Relaxed structures: Cu2Al3 with In on 2 of 12 Al sites

The cell and atoms relaxed within their starting symmetry. The learned potential PET-MAD chose the sites of any additives.

The crystal (Al10Cu8In2), relaxed in r2SCAN:
{"group": "C2/m", "cell": {"a": 10.193, "b": 8.339, "c": 8.796, "beta": 125.25}, "sites": [["Al", "2a", 0, 0, 0], ["Al", "2b", 0, 0.5, 0], ["Al", "4f", 0.25, 0.25, 0.5], ["Al", "4i", 0.0104, 0.5, 0.6664], ["Al", "8j", 0.2455, 0.258, 0.8361], ["Cu", "4i", 0.2299, 0.5, 0.3272], ["Cu", "4i", 0.2455, 0.5, 0.6627], ["Cu", "8j", 0.0017, 0.2594, 0.1617], ["In", "4i", 0.0167, 0, 0.6771]]}
